Relaxed structures from a DFT study of As on Te's site in free-standing monolayer 2H-MoTe2

They can include metastable forms and reference structures, such as a clean host or a free molecule. Learned potentials proposed many of the starting structures, and made any amorphous part.

A slab (AsMo36Te71, charge +2, net moment 1 μB), relaxed in r2SCAN+rVV10:
108
Lattice="21.2375 0 0 -10.6187 18.3922 0 0 0 20" pbc="T T F"
Te 7.21 1.96 8.118
Te 17.652 2.026 8.095
Te 3.535 8.349 8.116
Te 8.813 17.335 8.125
Te 3.653 1.901 8.161
Te 10.652 2.042 8.234
Te 14.168 2.06 8.233
Te -1.766 5.139 8.182
Te 8.807 5.092 8.234
Te 12.367 5.116 8.22
Te 15.911 5.105 8.214
Te 1.701 5.323 8.158
Te -3.557 8.178 8.233
Te 7.04 8.153 8.228
Te 10.588 8.161 8.238
Te 14.138 8.17 8.236
Te -0.015 8.305 8.16
Te -5.326 11.228 8.212
Te 8.842 11.22 8.224
Te 12.374 11.223 8.229
Te -1.788 11.263 8.228
Te 1.763 11.307 8.226
Te 5.324 11.276 8.234
Te -7.074 14.27 8.223
Te -3.526 14.276 8.22
Te 0.018 14.32 8.214
Te 3.549 14.326 8.217
Te 7.083 14.296 8.211
Te 10.604 14.288 8.232
Te -8.825 17.323 8.174
Te -5.226 17.297 8.18
Te -1.721 17.336 8.228
Te 1.794 17.374 8.213
Te 5.329 17.375 8.242
Te 5.168 5.034 8.298
Te 0.13 2.127 8.572
Mo 14.164 0.012 10.018
Mo 17.77 0.063 9.991
Mo 5.529 2.797 9.995
Mo 8.842 3.031 10.021
Mo 12.402 3.091 10.027
Mo 15.998 3.059 10.011
Mo 19.222 3.076 9.963
Mo 3.116 3.867 9.957
Mo 7.018 6.107 10.015
Mo 10.591 6.11 10.028
Mo 14.148 6.112 10.025
Mo 17.688 6.103 10.006
Mo -0.089 6.328 9.987
Mo 3.423 6.483 9.996
Mo -1.761 9.206 10.015
Mo 1.763 9.243 10.011
Mo 5.279 9.216 10.021
Mo 8.806 9.18 10.028
Mo 12.363 9.184 10.03
Mo 15.92 9.204 10.025
Mo -3.569 12.246 10.024
Mo 10.603 12.24 10.025
Mo 14.156 12.235 10.025
Mo -0.013 12.296 10.022
Mo 3.545 12.297 10.024
Mo 7.1 12.274 10.027
Mo -8.843 15.313 10.005
Mo -5.288 15.301 10.015
Mo -1.753 15.297 10.022
Mo 1.785 15.342 10.023
Mo 5.331 15.312 10.018
Mo 8.822 15.357 10.01
Mo -6.996 18.241 9.986
Mo 10.545 18.19 9.964
Mo -3.502 18.375 10.011
Mo 0.038 18.382 10.023
As 0.031 2.074 11.163
Te 5.143 5.019 11.693
Te 3.57 1.921 11.776
Te 10.645 2.041 11.814
Te 14.186 2.058 11.807
Te -1.738 5.093 11.787
Te 8.794 5.089 11.81
Te 12.371 5.115 11.835
Te 15.93 5.098 11.815
Te 1.678 5.242 11.781
Te 7.031 8.144 11.817
Te -3.545 8.16 11.8
Te 10.587 8.16 11.821
Te 14.144 8.168 11.819
Te -0.01 8.274 11.85
Te -5.325 11.229 11.838
Te 8.842 11.224 11.831
Te 12.374 11.228 11.826
Te -1.786 11.254 11.814
Te 1.761 11.295 11.813
Te 5.32 11.271 11.815
Te -7.082 14.29 11.809
Te -3.533 14.283 11.822
Te 0.016 14.319 11.831
Te 3.553 14.329 11.827
Te 7.091 14.312 11.829
Te 10.607 14.307 11.797
Te -5.251 17.317 11.827
Te -1.733 17.341 11.81
Te -8.848 17.372 11.792
Te 1.798 17.376 11.831
Te 5.351 17.387 11.777
Te 7.18 1.961 11.902
Te 17.712 2.027 11.884
Te 3.521 8.322 11.905
Te 8.842 17.383 11.854

A slab (AsMo36Te71, charge +2, net moment 3 μB), relaxed in r2SCAN+rVV10:
108
Lattice="21.2375 0 0 -10.6187 18.3922 0 0 0 20" pbc="T T F"
Te 7.211 1.955 8.103
Te 17.65 2.034 8.103
Te 3.528 8.332 8.103
Te 8.817 17.334 8.103
Te 3.659 1.892 8.15
Te 10.651 2.037 8.224
Te 14.156 2.046 8.195
Te 8.803 5.084 8.216
Te 12.367 5.111 8.212
Te 15.911 5.107 8.211
Te -1.797 5.154 8.157
Te 1.698 5.288 8.151
Te 7.034 8.147 8.217
Te -3.565 8.198 8.211
Te 10.592 8.159 8.232
Te 14.137 8.167 8.211
Te -0.02 8.291 8.171
Te -5.324 11.232 8.211
Te 8.839 11.22 8.211
Te 12.372 11.225 8.211
Te -1.786 11.269 8.202
Te 1.76 11.302 8.212
Te 5.32 11.27 8.223
Te -7.072 14.271 8.21
Te -3.522 14.276 8.202
Te 0.02 14.316 8.204
Te 3.552 14.324 8.201
Te 7.08 14.301 8.194
Te 10.608 14.291 8.212
Te -8.823 17.325 8.156
Te -5.218 17.295 8.173
Te -1.72 17.33 8.211
Te 1.793 17.371 8.201
Te 5.328 17.38 8.217
Te 5.164 5.025 8.295
Te 0.132 2.12 8.494
Mo 19.276 3.098 9.935
Mo 10.552 18.209 9.935
Mo 14.165 0.016 10.001
Mo 17.767 0.04 9.969
Mo 5.537 2.788 9.989
Mo 8.839 3.027 10.009
Mo 15.937 3.037 9.991
Mo 12.414 3.074 10.012
Mo 3.119 3.844 9.958
Mo -3.546 6.142 9.99
Mo 7.026 6.099 10.005
Mo 10.579 6.099 10.015
Mo 14.136 6.127 10.01
Mo -0.092 6.285 9.974
Mo 3.413 6.467 9.989
Mo -1.783 9.237 10.003
Mo 1.78 9.25 10
Mo 5.27 9.207 10.009
Mo 8.803 9.178 10.015
Mo 12.379 9.191 10.017
Mo 15.899 9.198 10.012
Mo 10.604 12.243 10.01
Mo 14.145 12.236 10.012
Mo -3.55 12.256 10.012
Mo -0.02 12.291 10.01
Mo 3.541 12.295 10.01
Mo 7.099 12.279 10.012
Mo -8.842 15.316 9.99
Mo -5.28 15.293 10.003
Mo -1.754 15.294 10.01
Mo 1.79 15.339 10.009
Mo 5.327 15.323 10.001
Mo 8.828 15.349 9.991
Mo -6.993 18.237 9.974
Mo -3.486 18.374 10
Mo 0.03 18.375 10.01
As 0.123 2.115 11.08
Te 5.144 5.013 11.683
Te 3.593 1.904 11.776
Te 10.649 2.036 11.799
Te 14.178 2.045 11.811
Te 17.717 2.035 11.828
Te -1.766 5.1 11.774
Te 8.793 5.081 11.805
Te 12.372 5.108 11.815
Te 15.93 5.097 11.785
Te 1.675 5.224 11.776
Te 7.027 8.14 11.805
Te -3.553 8.177 11.795
Te 10.591 8.158 11.801
Te 14.142 8.163 11.817
Te -0.017 8.259 11.813
Te -5.323 11.232 11.815
Te 8.84 11.225 11.815
Te 12.371 11.232 11.817
Te -1.784 11.26 11.816
Te 1.759 11.292 11.802
Te 5.319 11.269 11.799
Te -7.084 14.292 11.795
Te -3.529 14.283 11.816
Te 0.02 14.317 11.816
Te 3.559 14.33 11.813
Te 7.091 14.321 11.811
Te 10.609 14.312 11.785
Te -5.244 17.314 11.812
Te -1.729 17.334 11.803
Te -8.855 17.379 11.775
Te 1.801 17.375 11.813
Te 5.353 17.395 11.764
Te 8.851 17.391 11.828
Te 7.187 1.955 11.897
Te 3.516 8.311 11.897

A slab (AsMo36Te71, charge +2, net moment 1 μB), relaxed in r2SCAN+rVV10:
108
Lattice="21.2375 0 0 -10.6187 18.3922 0 0 0 20" pbc="T T F"
Te 3.594 2.042 8.159
Te 7.102 2.045 8.215
Te 10.62 2.046 8.242
Te 14.136 2.044 8.217
Te 17.645 2.044 8.164
Te 8.855 5.112 8.23
Te 12.383 5.114 8.233
Te -1.795 5.154 8.16
Te 1.794 5.157 8.158
Te -3.553 8.194 8.219
Te 3.552 8.194 8.216
Te 7.083 8.18 8.23
Te 10.622 8.178 8.242
Te 14.155 8.177 8.23
Te -5.307 11.241 8.242
Te -1.769 11.243 8.226
Te 1.769 11.246 8.228
Te 5.311 11.242 8.243
Te 8.851 11.234 8.234
Te 12.389 11.236 8.231
Te -7.067 14.283 8.22
Te -3.537 14.303 8.227
Te 0.002 14.307 8.24
Te 3.538 14.303 8.229
Te 7.067 14.287 8.218
Te -8.821 17.324 8.16
Te 8.823 17.324 8.164
Te -1.766 17.368 8.229
Te 1.766 17.371 8.229
Te 0.002 2.045 8.299
Te 5.313 5.113 8.261
Te 15.927 5.112 8.256
Te 0.001 8.171 8.257
Te 10.621 14.303 8.256
Te -5.311 17.374 8.257
Te 5.315 17.375 8.253
Mo 3.477 0.036 10.006
Mo 7.101 0.025 10.027
Mo 14.142 0.019 10.027
Mo 17.76 0.035 10.007
Mo 5.317 3.017 10.02
Mo 15.916 3.024 10.02
Mo 8.841 3.07 10.034
Mo 12.396 3.071 10.033
Mo 1.941 3.164 9.976
Mo 19.307 3.161 9.979
Mo -0.001 6.058 10.007
Mo 7.102 6.145 10.033
Mo 10.615 6.131 10.036
Mo 14.144 6.142 10.032
Mo -3.501 6.159 10.02
Mo 3.499 6.162 10.02
Mo -1.796 9.203 10.027
Mo 1.801 9.204 10.027
Mo 5.309 9.19 10.034
Mo 8.844 9.194 10.036
Mo 12.397 9.201 10.036
Mo 15.922 9.192 10.034
Mo 10.621 12.246 10.033
Mo -3.528 12.268 10.033
Mo -0.003 12.255 10.031
Mo 3.532 12.263 10.033
Mo 7.088 12.265 10.034
Mo 14.151 12.258 10.034
Mo -8.804 15.344 10.021
Mo -5.315 15.302 10.028
Mo -1.778 15.327 10.032
Mo 1.779 15.333 10.032
Mo 5.316 15.306 10.028
Mo 8.807 15.337 10.02
Mo 10.622 18.205 9.979
Mo -0.003 18.388 10.033
As 0.006 2.047 11.007
Te 3.549 2.041 11.837
Te 7.087 2.044 11.842
Te 10.62 2.045 11.825
Te 14.15 2.043 11.84
Te 17.686 2.043 11.834
Te -1.772 5.118 11.838
Te 1.771 5.119 11.838
Te 5.303 5.107 11.789
Te 8.851 5.11 11.839
Te 12.387 5.112 11.836
Te 15.936 5.107 11.794
Te -3.545 8.183 11.837
Te 0.001 8.152 11.784
Te 3.543 8.182 11.841
Te 7.079 8.177 11.84
Te 10.622 8.178 11.831
Te 14.158 8.175 11.839
Te -5.306 11.242 11.825
Te -1.768 11.238 11.835
Te 1.767 11.24 11.833
Te 5.31 11.242 11.825
Te 8.851 11.238 11.836
Te 12.388 11.24 11.839
Te -7.073 14.296 11.838
Te -3.54 14.307 11.835
Te 0.002 14.307 11.823
Te 3.542 14.307 11.833
Te 7.074 14.3 11.839
Te 10.621 14.315 11.796
Te -8.842 17.364 11.837
Te -5.328 17.384 11.785
Te -1.771 17.369 11.833
Te 1.772 17.372 11.832
Te 5.331 17.384 11.789
Te 8.844 17.361 11.834

A slab (AsMo36Te71, net moment 1 μB), relaxed in r2SCAN+rVV10:
108
Lattice="21.2375 0 0 -10.6187 18.3922 0 0 0 20" pbc="T T F"
Te 0 2.043 8.164
Te 3.556 2.037 8.208
Te 7.085 2.042 8.238
Te 10.618 2.044 8.247
Te 14.151 2.042 8.238
Te 17.681 2.037 8.208
Te -1.773 5.126 8.209
Te 1.772 5.126 8.208
Te 5.309 5.11 8.24
Te 8.849 5.11 8.246
Te 12.387 5.11 8.246
Te 15.927 5.109 8.24
Te -3.542 8.18 8.239
Te -0.001 8.184 8.234
Te 3.541 8.181 8.238
Te 7.08 8.175 8.246
Te 14.157 8.175 8.247
Te -5.31 11.239 8.248
Te -1.771 11.243 8.243
Te 1.77 11.243 8.243
Te 5.309 11.24 8.247
Te 8.849 11.239 8.246
Te 12.388 11.239 8.247
Te -7.075 14.3 8.238
Te -3.537 14.303 8.243
Te -0.001 14.305 8.245
Te 3.536 14.303 8.242
Te 7.075 14.3 8.239
Te 10.619 14.305 8.24
Te -8.835 17.359 8.208
Te -5.301 17.365 8.234
Te -1.767 17.369 8.242
Te 1.766 17.369 8.242
Te 5.3 17.365 8.233
Te 8.835 17.359 8.208
Te 10.618 8.175 8.25
Mo 3.539 0.001 10.015
Mo 7.081 0.001 10.033
Mo 10.618 -0.001 10.039
Mo 14.156 0.001 10.033
Mo 17.698 0 10.014
Mo 1.771 3.066 9.985
Mo 5.307 3.058 10.025
Mo 8.846 3.066 10.04
Mo 12.39 3.066 10.04
Mo 15.929 3.058 10.025
Mo 19.466 3.065 9.985
Mo -3.533 6.133 10.026
Mo 0 6.129 10.015
Mo 3.531 6.133 10.025
Mo 7.077 6.13 10.039
Mo 10.618 6.13 10.043
Mo 14.159 6.13 10.039
Mo -5.309 9.194 10.04
Mo -1.772 9.197 10.034
Mo 1.77 9.197 10.034
Mo 5.307 9.194 10.04
Mo 8.847 9.198 10.043
Mo 12.39 9.197 10.043
Mo -7.081 12.264 10.04
Mo -3.539 12.262 10.04
Mo -0.001 12.26 10.039
Mo 3.538 12.262 10.04
Mo 7.08 12.264 10.04
Mo 10.618 12.263 10.039
Mo -8.842 15.333 10.026
Mo -5.309 15.325 10.034
Mo -1.771 15.327 10.039
Mo 1.77 15.327 10.039
Mo 5.308 15.325 10.033
Mo 8.843 15.333 10.026
Mo -10.619 18.39 9.985
As 0 2.043 11.406
Te 3.515 2.04 11.806
Te 7.072 2.042 11.829
Te 10.618 2.044 11.833
Te 14.165 2.042 11.829
Te 17.721 2.04 11.805
Te -1.755 5.089 11.805
Te 1.754 5.089 11.806
Te 5.298 5.103 11.822
Te 8.845 5.108 11.835
Te 12.391 5.108 11.835
Te 15.939 5.102 11.822
Te -3.535 8.168 11.83
Te 0 8.165 11.821
Te 3.534 8.168 11.83
Te 7.076 8.172 11.835
Te 10.618 8.175 11.836
Te 14.161 8.172 11.836
Te -5.31 11.24 11.833
Te -1.77 11.237 11.833
Te 1.769 11.237 11.833
Te 5.309 11.24 11.833
Te 8.849 11.244 11.836
Te 12.387 11.244 11.836
Te -7.082 14.312 11.83
Te -3.541 14.307 11.833
Te 0 14.305 11.833
Te 3.541 14.307 11.833
Te 7.081 14.313 11.829
Te 10.619 14.318 11.822
Te -8.858 17.394 11.806
Te -5.316 17.375 11.821
Te -1.772 17.371 11.833
Te 1.772 17.371 11.832
Te 5.316 17.375 11.821
Te 8.857 17.394 11.806

A slab (AsMo36Te71, net moment 1 μB), relaxed in r2SCAN+rVV10:
108
Lattice="21.2375 0 0 -10.6187 18.3922 0 0 0 20" pbc="T T F"
Te -0.001 2.044 8.125
Te 3.543 2.044 8.243
Te 17.691 2.039 8.227
Te 1.772 5.115 8.241
Te 8.84 17.365 8.226
Te 7.079 2.043 8.279
Te 10.619 2.044 8.286
Te 14.153 2.042 8.271
Te -1.763 5.106 8.254
Te 5.315 5.113 8.261
Te 8.849 5.109 8.285
Te 12.386 5.11 8.282
Te 15.929 5.108 8.271
Te -3.538 8.178 8.27
Te 0.001 8.186 8.259
Te 3.539 8.175 8.28
Te 7.079 8.176 8.285
Te 10.62 8.175 8.289
Te 14.16 8.173 8.286
Te -5.309 11.24 8.285
Te -1.77 11.24 8.283
Te 1.769 11.244 8.279
Te 5.309 11.241 8.286
Te 8.847 11.237 8.282
Te 12.388 11.242 8.286
Te -7.077 14.305 8.27
Te -3.54 14.306 8.283
Te 0 14.306 8.284
Te 3.535 14.302 8.277
Te 7.075 14.301 8.272
Te 10.617 14.305 8.269
Te -8.849 17.378 8.254
Te -5.3 17.367 8.258
Te -1.768 17.369 8.279
Te 1.764 17.369 8.277
Te 5.303 17.367 8.272
Mo 3.552 0.008 10.041
Mo 17.721 0.013 10.036
Mo -0.034 0.083 9.995
Mo -1.714 2.996 9.995
Mo 1.699 3.029 9.999
Mo 0.015 6.137 10.041
Mo 14.153 0.002 10.068
Mo 5.294 3.077 10.056
Mo 8.847 3.064 10.077
Mo 12.396 3.068 10.077
Mo 15.944 3.052 10.053
Mo -3.533 6.13 10.055
Mo 3.541 6.112 10.056
Mo 7.074 6.128 10.075
Mo 10.618 6.13 10.081
Mo 14.16 6.123 10.074
Mo -5.302 9.192 10.077
Mo -1.767 9.186 10.069
Mo 1.762 9.199 10.069
Mo 5.308 9.195 10.078
Mo 8.848 9.197 10.081
Mo 12.392 9.198 10.081
Mo -7.079 12.27 10.077
Mo -3.539 12.263 10.078
Mo 0.001 12.262 10.077
Mo 3.536 12.263 10.078
Mo 7.085 12.266 10.077
Mo 10.612 12.267 10.074
Mo -8.849 15.332 10.055
Mo -5.317 15.336 10.069
Mo -1.77 15.328 10.077
Mo 1.773 15.329 10.077
Mo 5.307 15.322 10.068
Mo 8.847 15.347 10.054
Mo -3.544 18.386 10.069
Mo -0.002 18.39 10.077
As 0.003 2.045 11.642
Te 17.761 2.046 11.833
Te 3.476 2.054 11.825
Te -1.737 5.041 11.809
Te 1.748 5.051 11.827
Te -8.893 17.432 11.809
Te 5.333 17.385 11.842
Te 8.882 17.423 11.834
Te 7.055 2.045 11.857
Te 10.62 2.044 11.87
Te 14.178 2.044 11.863
Te 5.295 5.101 11.865
Te 8.843 5.107 11.873
Te 12.393 5.107 11.875
Te 15.948 5.095 11.853
Te -3.528 8.156 11.867
Te 0.001 8.155 11.86
Te 3.528 8.154 11.857
Te 7.074 8.171 11.873
Te 10.62 8.175 11.875
Te 14.165 8.168 11.871
Te -5.309 11.24 11.871
Te -1.769 11.231 11.867
Te 1.768 11.235 11.872
Te 5.31 11.241 11.87
Te 8.849 11.245 11.875
Te 12.386 11.249 11.87
Te -7.09 14.325 11.866
Te -3.548 14.311 11.867
Te 0.001 14.307 11.871
Te 3.543 14.308 11.872
Te 7.089 14.323 11.862
Te 10.617 14.329 11.854
Te -5.327 17.382 11.861
Te -1.776 17.373 11.871
Te 1.773 17.373 11.871

A slab (AsMo36Te71, charge +1), relaxed in r2SCAN+rVV10:
108
Lattice="21.2375 0 0 -10.6187 18.3922 0 0 0 20" pbc="T T F"
Te 3.593 2.044 8.164
Te 7.103 2.045 8.216
Te 10.619 2.046 8.247
Te 14.135 2.045 8.216
Te 17.646 2.044 8.164
Te 8.854 5.113 8.229
Te 12.385 5.113 8.228
Te -1.795 5.155 8.164
Te 1.797 5.155 8.164
Te -3.551 8.195 8.216
Te 3.553 8.195 8.216
Te 7.085 8.177 8.229
Te 10.619 8.175 8.249
Te 14.154 8.177 8.228
Te -5.31 11.24 8.247
Te -1.769 11.244 8.225
Te 1.771 11.244 8.226
Te 5.311 11.24 8.248
Te 8.85 11.235 8.229
Te 12.388 11.235 8.229
Te -7.067 14.285 8.216
Te -3.536 14.304 8.226
Te 0.001 14.306 8.246
Te 3.537 14.303 8.226
Te 7.068 14.285 8.217
Te -8.822 17.325 8.164
Te 8.822 17.325 8.164
Te -1.766 17.37 8.226
Te 1.767 17.37 8.226
Te 0 2.044 8.293
Te 5.315 5.112 8.258
Te 15.924 5.112 8.258
Te 0.001 8.172 8.255
Te 10.619 14.301 8.258
Te -5.312 17.373 8.256
Te 5.312 17.372 8.256
Mo 3.48 0.035 10.005
Mo 7.101 0.02 10.025
Mo 14.137 0.02 10.025
Mo 17.758 0.035 10.005
Mo 5.321 3.02 10.018
Mo 15.917 3.02 10.018
Mo 8.839 3.076 10.031
Mo 12.399 3.076 10.031
Mo 1.928 3.157 9.978
Mo 19.31 3.157 9.978
Mo 0.001 6.063 10.005
Mo 7.1 6.143 10.031
Mo 10.619 6.12 10.034
Mo 14.138 6.143 10.03
Mo -3.505 6.164 10.018
Mo 3.506 6.164 10.018
Mo -1.797 9.205 10.025
Mo 1.798 9.205 10.025
Mo 5.314 9.183 10.031
Mo 8.839 9.203 10.034
Mo 12.4 9.203 10.034
Mo 15.925 9.183 10.031
Mo 0.001 12.247 10.029
Mo 10.619 12.239 10.031
Mo -3.527 12.269 10.03
Mo 3.528 12.269 10.03
Mo 7.094 12.266 10.032
Mo 14.145 12.266 10.031
Mo -8.803 15.341 10.018
Mo -5.315 15.299 10.025
Mo -1.782 15.335 10.029
Mo 1.783 15.335 10.029
Mo 5.316 15.299 10.025
Mo 8.804 15.341 10.018
Mo 10.619 18.211 9.978
Mo 0 18.379 10.03
As 0 2.044 11.014
Te 3.552 2.042 11.831
Te 7.09 2.043 11.836
Te 10.619 2.044 11.815
Te 14.148 2.043 11.836
Te 17.686 2.042 11.831
Te -1.773 5.121 11.831
Te 1.774 5.121 11.831
Te 5.306 5.107 11.788
Te 8.851 5.111 11.836
Te 12.388 5.111 11.836
Te 15.933 5.107 11.788
Te -3.543 8.184 11.836
Te 0.001 8.154 11.781
Te 3.545 8.184 11.836
Te 7.082 8.175 11.836
Te 10.62 8.175 11.819
Te 14.157 8.175 11.836
Te -5.309 11.24 11.815
Te -1.768 11.238 11.831
Te 1.769 11.238 11.831
Te 5.31 11.24 11.815
Te 8.851 11.239 11.836
Te 12.388 11.239 11.836
Te -7.073 14.297 11.836
Te -3.54 14.307 11.831
Te 0.001 14.306 11.812
Te 3.541 14.307 11.831
Te 7.074 14.297 11.836
Te 10.619 14.311 11.789
Te -8.841 17.362 11.831
Te -5.327 17.382 11.782
Te -1.771 17.371 11.831
Te 1.772 17.371 11.831
Te 5.328 17.382 11.782
Te 8.841 17.362 11.831

A slab (AsMo36Te71, charge +1, net moment 2 μB), relaxed in r2SCAN+rVV10:
108
Lattice="21.2375 0 0 -10.6187 18.3922 0 0 0 20" pbc="T T F"
Te 0 2.044 8.167
Te 3.553 2.039 8.205
Te 7.085 2.044 8.232
Te 10.618 2.046 8.239
Te 14.155 2.046 8.233
Te 17.686 2.039 8.207
Te -1.771 5.131 8.2
Te 1.773 5.126 8.205
Te 5.306 5.107 8.24
Te 8.848 5.11 8.239
Te 12.39 5.109 8.239
Te 15.929 5.11 8.231
Te -3.54 8.183 8.23
Te 0.002 8.186 8.229
Te 3.543 8.182 8.23
Te 7.08 8.172 8.239
Te 10.616 8.172 8.239
Te 14.157 8.176 8.235
Te -5.31 11.241 8.235
Te -1.769 11.249 8.231
Te 1.774 11.246 8.234
Te 5.309 11.238 8.239
Te 8.849 11.239 8.239
Te 12.389 11.236 8.236
Te -7.075 14.302 8.231
Te -3.535 14.306 8.232
Te 0 14.309 8.235
Te 3.539 14.308 8.236
Te 7.077 14.3 8.233
Te 10.618 14.303 8.232
Te -8.833 17.357 8.202
Te -5.303 17.368 8.23
Te -1.766 17.375 8.236
Te 1.77 17.372 8.236
Te 5.302 17.367 8.226
Te 8.836 17.361 8.207
Mo 3.534 0.003 10.013
Mo 7.079 0.004 10.03
Mo 10.622 0.001 10.034
Mo 14.162 0.004 10.03
Mo 17.695 0.001 10.015
Mo -1.773 3.078 9.984
Mo 1.772 3.069 9.987
Mo 5.307 3.051 10.025
Mo 8.846 3.067 10.036
Mo 12.39 3.064 10.034
Mo 15.935 3.061 10.023
Mo -3.531 6.133 10.02
Mo 0.001 6.126 10.013
Mo 3.526 6.139 10.024
Mo 7.076 6.129 10.035
Mo 10.621 6.129 10.036
Mo 14.164 6.134 10.031
Mo -5.308 9.195 10.03
Mo -1.771 9.207 10.026
Mo 1.775 9.2 10.028
Mo 5.31 9.193 10.035
Mo 8.849 9.196 10.036
Mo 12.385 9.193 10.034
Mo -7.08 12.264 10.031
Mo -3.54 12.264 10.03
Mo 0.002 12.264 10.031
Mo 3.542 12.267 10.034
Mo 7.077 12.261 10.035
Mo 10.622 12.262 10.032
Mo -8.847 15.332 10.021
Mo -5.306 15.324 10.027
Mo -1.77 15.332 10.031
Mo 1.768 15.329 10.033
Mo 5.314 15.329 10.03
Mo 8.846 15.332 10.023
Mo -10.612 18.385 9.985
As -0.004 2.043 11.405
Te 3.513 2.04 11.809
Te 7.074 2.043 11.83
Te 10.619 2.045 11.831
Te 14.167 2.047 11.827
Te 17.724 2.043 11.807
Te -1.755 5.098 11.808
Te 1.755 5.093 11.809
Te 5.296 5.102 11.818
Te 8.846 5.11 11.833
Te 12.395 5.109 11.829
Te 15.939 5.107 11.82
Te -3.534 8.173 11.822
Te 0 8.171 11.815
Te 3.535 8.173 11.83
Te 7.078 8.171 11.832
Te 10.618 8.173 11.832
Te 14.161 8.175 11.829
Te -5.309 11.24 11.827
Te -1.769 11.244 11.827
Te 1.771 11.242 11.827
Te 5.309 11.239 11.83
Te 8.85 11.242 11.83
Te 12.39 11.239 11.829
Te -7.08 14.311 11.824
Te -3.539 14.308 11.828
Te -0.001 14.308 11.828
Te 3.542 14.311 11.829
Te 7.084 14.31 11.827
Te 10.619 14.313 11.821
Te -8.856 17.389 11.809
Te -5.317 17.375 11.818
Te -1.771 17.375 11.828
Te 1.775 17.373 11.829
Te 5.316 17.374 11.823
Te 8.859 17.393 11.806

A slab (AsMo36Te71, charge +1), relaxed in HSE06:
108
Lattice="21.0747 0 0 -10.5374 18.2512 0 0 0 20" pbc="T T F"
Te 3.569 2.029 8.163
Te 7.052 2.026 8.222
Te 14.023 2.026 8.222
Te 17.505 2.03 8.162
Te -1.786 5.119 8.162
Te 1.786 5.118 8.163
Te 8.786 5.073 8.237
Te 12.288 5.073 8.237
Te -3.525 8.136 8.221
Te 3.525 8.135 8.222
Te 7.031 8.114 8.237
Te 14.044 8.114 8.237
Te 8.782 11.148 8.237
Te 12.293 11.148 8.237
Te -1.756 11.158 8.233
Te 1.756 11.158 8.233
Te -7.011 14.173 8.222
Te -3.508 14.193 8.233
Te 3.509 14.193 8.233
Te 7.011 14.173 8.222
Te -8.754 17.188 8.163
Te -1.752 17.235 8.233
Te 1.752 17.235 8.233
Te 8.754 17.188 8.163
Te 0 2.029 8.323
Te 10.537 2.029 8.267
Te 5.272 5.071 8.281
Te 15.803 5.072 8.281
Te 0 8.105 8.278
Te 10.537 8.112 8.268
Te -5.269 11.153 8.267
Te 5.269 11.153 8.267
Te 0 14.195 8.265
Te 10.537 14.192 8.281
Te -5.275 17.241 8.279
Te 5.275 17.241 8.279
Mo 3.432 0.047 10.004
Mo 7.056 0.025 10.029
Mo 14.019 0.025 10.028
Mo 17.643 0.047 10.004
Mo 5.28 2.979 10.02
Mo 15.794 2.979 10.02
Mo 1.935 3.145 9.976
Mo 8.763 3.056 10.036
Mo 12.311 3.056 10.036
Mo 19.138 3.146 9.975
Mo 0 5.99 10.004
Mo -3.464 6.125 10.02
Mo 3.464 6.125 10.02
Mo 7.053 6.1 10.035
Mo 10.537 6.063 10.039
Mo 14.021 6.1 10.034
Mo -1.794 9.14 10.028
Mo 1.794 9.139 10.029
Mo 5.272 9.103 10.036
Mo 8.763 9.136 10.039
Mo 12.311 9.136 10.039
Mo 15.803 9.103 10.036
Mo 0 12.144 10.034
Mo 10.537 12.135 10.035
Mo -3.492 12.179 10.035
Mo 3.492 12.179 10.035
Mo 7.046 12.176 10.036
Mo 14.029 12.176 10.036
Mo -8.721 15.232 10.021
Mo -5.275 15.17 10.029
Mo -1.776 15.221 10.034
Mo 1.776 15.221 10.034
Mo 5.275 15.17 10.029
Mo 8.721 15.232 10.021
Mo 10.537 18.046 9.976
Mo 0 18.228 10.035
As -0.001 2.029 10.988
Te 3.522 2.028 11.832
Te 7.035 2.025 11.838
Te 10.537 2.028 11.805
Te 14.039 2.025 11.837
Te 17.551 2.028 11.832
Te -1.762 5.079 11.832
Te 1.761 5.079 11.832
Te 5.261 5.065 11.771
Te 8.782 5.071 11.837
Te 12.293 5.071 11.837
Te 15.814 5.065 11.771
Te -3.516 8.122 11.837
Te 0 8.083 11.763
Te 3.516 8.122 11.838
Te 7.027 8.111 11.837
Te 10.537 8.112 11.81
Te 14.048 8.111 11.837
Te -5.269 11.154 11.805
Te -1.755 11.151 11.832
Te 1.755 11.151 11.832
Te 5.268 11.154 11.805
Te 8.782 11.152 11.837
Te 12.292 11.152 11.837
Te -7.018 14.188 11.838
Te -3.513 14.197 11.832
Te 0 14.195 11.803
Te 3.513 14.197 11.832
Te 7.018 14.188 11.838
Te 10.537 14.205 11.771
Te -8.776 17.229 11.832
Te -1.759 17.237 11.832
Te 1.759 17.237 11.832
Te 8.776 17.229 11.832
Te -5.294 17.251 11.763
Te 5.294 17.251 11.763
